Relaxed structures: Fm-3m TiN(100) on R3m KBrO3(11-20)

9 cells of TiN(100) on 3 of KBrO3(11-20), with [001] along [1-10-1]; the film is strained by +2.5% and −1.2% in the plane and +0.0% along its normal. The learned potential PET-MAD placed the film on the substrate, for up to three pairs of terminations. DFT then relaxed up to 6 Å on each side of the interface, with the rest of the substrate held and the rest of the film rigid, and the same atoms of each slab alone.

The interface (21 Br, 21 K, 54 N, 63 O and 54 Ti atoms), relaxed in r2SCAN+rVV10:
213
Lattice="4.3237 0 0 1.761 18.8742 0 0 0 46.08" pbc="T T F"
O 2.73 4.865 6.732
O 3.317 11.157 6.732
O 3.904 17.448 6.732
Br 2.545 3.468 7.611
Br 3.132 9.759 7.611
Br 3.719 16.051 7.611
O 4.062 2.798 7.732
O 4.649 9.089 7.732
O 5.236 15.38 7.732
K 4.837 6.282 7.912
K 5.424 12.574 7.912
K 6.011 18.865 7.912
O 2.23 4.045 9.142
O 2.817 10.336 9.142
O 3.404 16.628 9.142
O 1.993 1.011 9.447
O 2.58 7.302 9.447
O 3.167 13.594 9.447
K 4.503 3.009 10.714
K 5.09 9.3 10.714
K 5.677 15.592 10.714
O 4.341 5.88 10.756
Br 2.72 6.272 10.752
O 4.928 12.171 10.756
Br 3.307 12.563 10.752
O 5.515 18.462 10.756
Br 3.894 18.855 10.752
O 1.963 0.98 12.075
O 2.55 7.272 12.075
O 3.137 13.563 12.075
O 2.257 4.126 12.396
O 2.844 10.417 12.396
O 3.431 16.709 12.396
O 4.053 2.724 13.711
Br 2.423 3.104 13.711
K 4.798 6.147 13.711
O 4.64 9.015 13.711
Br 3.01 9.396 13.711
K 5.385 12.439 13.711
O 5.227 15.307 13.711
Br 3.597 15.687 13.711
K 5.972 18.73 13.711
O 2.257 4.126 15.027
O 2.844 10.417 15.027
O 3.431 16.709 15.027
O 1.963 0.98 15.347
O 2.55 7.272 15.347
O 3.137 13.563 15.347
K 4.505 3.002 16.663
O 4.347 5.87 16.663
Br 2.717 6.25 16.663
K 5.092 9.293 16.663
O 4.934 12.161 16.663
Br 3.304 12.541 16.663
K 5.679 15.584 16.663
O 5.521 18.452 16.663
Br 3.891 18.833 16.663
O 1.963 0.98 17.979
O 2.55 7.272 17.979
O 3.137 13.563 17.979
O 2.257 4.126 18.299
O 2.844 10.417 18.299
O 3.431 16.709 18.299
O 4.053 2.724 19.614
Br 2.423 3.104 19.614
K 4.798 6.147 19.614
O 4.64 9.015 19.614
Br 3.01 9.396 19.614
K 5.385 12.439 19.614
O 5.227 15.307 19.614
Br 3.597 15.687 19.614
K 5.972 18.73 19.614
O 2.257 4.126 20.93
O 2.844 10.417 20.93
O 3.431 16.709 20.93
O 1.963 0.98 21.251
O 2.55 7.272 21.251
O 3.137 13.563 21.251
K 0.292 3.035 22.389
K 5.017 9.053 22.408
O 4.388 5.987 22.549
Br 2.748 6.269 22.599
Br 3.191 12.553 22.566
O 5.404 18.44 22.625
Br 3.775 18.834 22.569
O 4.784 12.074 22.682
K 5.672 15.801 22.684
O 1.779 0.995 23.824
O 2.377 4.133 23.844
O 3.014 13.607 23.85
O 2.601 7.365 23.872
O 3.707 16.898 24.6
O 2.234 10.303 24.785
Br 3.304 3.187 25.073
K 4.006 0.202 25.289
K 0.771 5.608 25.33
K 5.188 13.053 25.333
Br 2.577 16.236 25.801
Br 1.526 9.508 26.021
O 0.642 2.298 26.934
O 2.794 8.849 26.917
O 5.213 10.797 26.93
O 2.85 5.169 26.997
O 4.997 14.932 27.006
O 4.041 18.467 27.289
Ti 3.012 17.301 28.305
Ti 0.749 2.441 28.572
Ti 2.884 4.666 28.574
Ti 4.974 14.984 28.672
Ti 3.009 0.361 28.866
N 2.923 2.416 28.991
N 0.731 4.599 29.015
N 5.005 8.72 29.028
N 2.782 14.989 29.029
N 0.713 0.318 29.056
N 2.869 6.692 29.131
Ti 2.837 8.757 29.06
N 2.836 10.85 29.065
Ti 4.987 10.802 29.054
N 4.96 12.905 29.054
N 4.834 17.038 29.096
Ti 0.707 6.653 29.174
Ti 2.802 12.913 29.159
N 2.981 0.34 31.033
Ti 2.939 2.465 31.036
Ti 4.829 17.091 31.049
Ti 0.819 0.322 31.07
N 0.783 2.425 31.098
Ti 0.748 4.477 31.081
N 2.908 4.519 31.117
N 0.711 6.621 31.124
N 2.842 8.724 31.119
N 4.974 10.844 31.109
N 2.776 12.948 31.11
Ti 4.938 12.968 31.143
N 4.891 15.029 31.144
Ti 2.723 15.096 31.059
N 2.655 17.13 31.116
Ti 2.875 6.577 31.163
Ti 4.998 8.746 31.161
Ti 2.816 10.826 31.164
N 0.843 0.34 33.223
Ti 2.998 0.344 33.212
Ti 0.794 2.431 33.219
N 2.956 2.426 33.218
N 0.753 4.517 33.235
Ti 2.916 4.495 33.249
Ti 0.714 6.615 33.208
Ti 2.836 8.741 33.221
Ti 4.963 10.823 33.214
Ti 2.757 12.938 33.2
N 2.712 15.038 33.235
Ti 2.661 17.122 33.236
N 4.82 17.129 33.235
N 2.876 6.619 33.261
N 5 8.725 33.265
N 2.799 10.831 33.265
N 4.92 12.94 33.253
Ti 4.873 15.046 33.254
N 3.014 0.34 35.33
N 0.808 2.437 35.33
N 2.926 4.534 35.33
N 0.719 6.631 35.33
N 2.836 8.728 35.33
N 4.954 10.825 35.33
N 2.747 12.922 35.33
N 4.865 15.02 35.33
N 2.658 17.117 35.33
Ti 0.85 0.341 35.359
Ti 2.967 2.438 35.359
Ti 0.761 4.535 35.359
Ti 2.878 6.632 35.359
Ti 4.995 8.729 35.359
Ti 2.789 10.826 35.359
Ti 4.906 12.924 35.359
Ti 2.7 15.021 35.359
Ti 4.817 17.118 35.359
Ti 3.013 0.338 37.435
Ti 0.807 2.436 37.435
Ti 2.924 4.533 37.435
Ti 0.718 6.63 37.435
Ti 2.835 8.727 37.435
Ti 4.953 10.824 37.435
Ti 2.746 12.921 37.435
Ti 4.864 15.018 37.435
Ti 2.657 17.115 37.435
N 0.853 0.338 37.455
N 2.97 2.435 37.455
N 0.764 4.532 37.455
N 2.881 6.63 37.455
N 4.998 8.727 37.455
N 2.792 10.824 37.455
N 4.909 12.921 37.455
N 2.703 15.018 37.455
N 4.82 17.115 37.455
Ti 0.854 0.338 39.43
Ti 2.971 2.435 39.43
Ti 0.765 4.532 39.43
Ti 2.882 6.629 39.43
Ti 4.999 8.726 39.43
Ti 2.793 10.823 39.43
Ti 4.91 12.921 39.43
Ti 2.704 15.018 39.43
Ti 4.821 17.115 39.43
N 3.017 0.34 39.606
N 0.81 2.437 39.606
N 2.927 4.534 39.606
N 0.721 6.631 39.606
N 2.838 8.728 39.606
N 4.956 10.825 39.606
N 2.749 12.922 39.606
N 4.867 15.02 39.606
N 2.66 17.117 39.606

The strained slab of Fm-3m TiN(100) alone (54 N and 54 Ti atoms), relaxed in r2SCAN+rVV10:
108
Lattice="4.3237 0 0 1.761 18.8742 0 0 0 24" pbc="T T F"
N 0.797 0.277 6.698
N 2.914 2.374 6.698
N 0.708 4.471 6.698
N 2.825 6.568 6.698
N 4.943 8.665 6.698
N 2.736 10.762 6.698
N 4.854 12.86 6.698
N 2.647 14.957 6.698
N 4.765 17.054 6.698
Ti 2.959 0.277 6.863
Ti 0.753 2.374 6.863
Ti 2.87 4.471 6.863
Ti 0.663 6.568 6.863
Ti 2.781 8.665 6.863
Ti 4.898 10.762 6.863
Ti 2.692 12.86 6.863
Ti 4.809 14.957 6.863
Ti 2.603 17.054 6.863
N 2.959 0.277 8.832
N 0.753 2.374 8.832
N 2.87 4.471 8.832
N 0.664 6.568 8.832
N 2.781 8.665 8.832
N 4.898 10.763 8.833
N 2.692 12.86 8.832
N 4.809 14.957 8.832
N 2.603 17.054 8.832
Ti 0.797 0.277 8.876
Ti 2.915 2.374 8.876
Ti 0.709 4.471 8.876
Ti 2.826 6.568 8.876
Ti 4.943 8.666 8.877
Ti 2.737 10.763 8.877
Ti 4.854 12.86 8.876
Ti 2.648 14.957 8.876
Ti 4.765 17.054 8.877
Ti 2.96 0.277 10.926
Ti 0.753 2.374 10.926
Ti 2.871 4.471 10.926
Ti 0.664 6.568 10.926
Ti 2.781 8.665 10.926
Ti 4.899 10.762 10.926
Ti 2.692 12.86 10.926
Ti 4.809 14.957 10.926
Ti 2.603 17.054 10.926
N 0.798 0.277 10.977
N 2.914 2.374 10.977
N 0.709 4.471 10.977
N 2.826 6.568 10.977
N 4.943 8.665 10.977
N 2.737 10.762 10.977
N 4.854 12.86 10.977
N 2.647 14.957 10.977
N 4.765 17.054 10.977
N 2.961 0.277 13.042
N 0.755 2.374 13.042
N 2.872 4.471 13.042
N 0.665 6.568 13.042
N 2.783 8.665 13.042
N 4.9 10.762 13.042
N 2.694 12.86 13.042
N 4.811 14.957 13.042
N 2.605 17.054 13.042
Ti 0.796 0.278 13.071
Ti 2.914 2.375 13.071
Ti 0.707 4.472 13.071
Ti 2.825 6.569 13.071
Ti 4.942 8.666 13.071
Ti 2.736 10.763 13.071
Ti 4.853 12.861 13.071
Ti 2.646 14.958 13.071
Ti 4.764 17.055 13.071
Ti 2.96 0.275 15.147
Ti 0.753 2.373 15.147
Ti 2.871 4.47 15.147
Ti 0.664 6.567 15.147
Ti 2.782 8.664 15.147
Ti 4.899 10.761 15.147
Ti 2.693 12.858 15.147
Ti 4.81 14.955 15.147
Ti 2.604 17.052 15.147
N 0.799 0.275 15.167
N 2.917 2.372 15.167
N 0.71 4.47 15.167
N 2.828 6.567 15.167
N 4.945 8.664 15.167
N 2.738 10.761 15.167
N 4.856 12.858 15.167
N 2.649 14.955 15.167
N 4.767 17.052 15.167
Ti 0.8 0.275 17.142
Ti 2.917 2.372 17.142
Ti 0.711 4.469 17.142
Ti 2.828 6.566 17.142
Ti 4.946 8.663 17.142
Ti 2.739 10.761 17.142
Ti 4.857 12.858 17.142
Ti 2.65 14.955 17.142
Ti 4.768 17.052 17.142
N 2.963 0.277 17.318
N 0.756 2.374 17.318
N 2.874 4.471 17.318
N 0.667 6.568 17.318
N 2.785 8.665 17.318
N 4.902 10.762 17.318
N 2.696 12.86 17.318
N 4.813 14.957 17.318
N 2.607 17.054 17.318
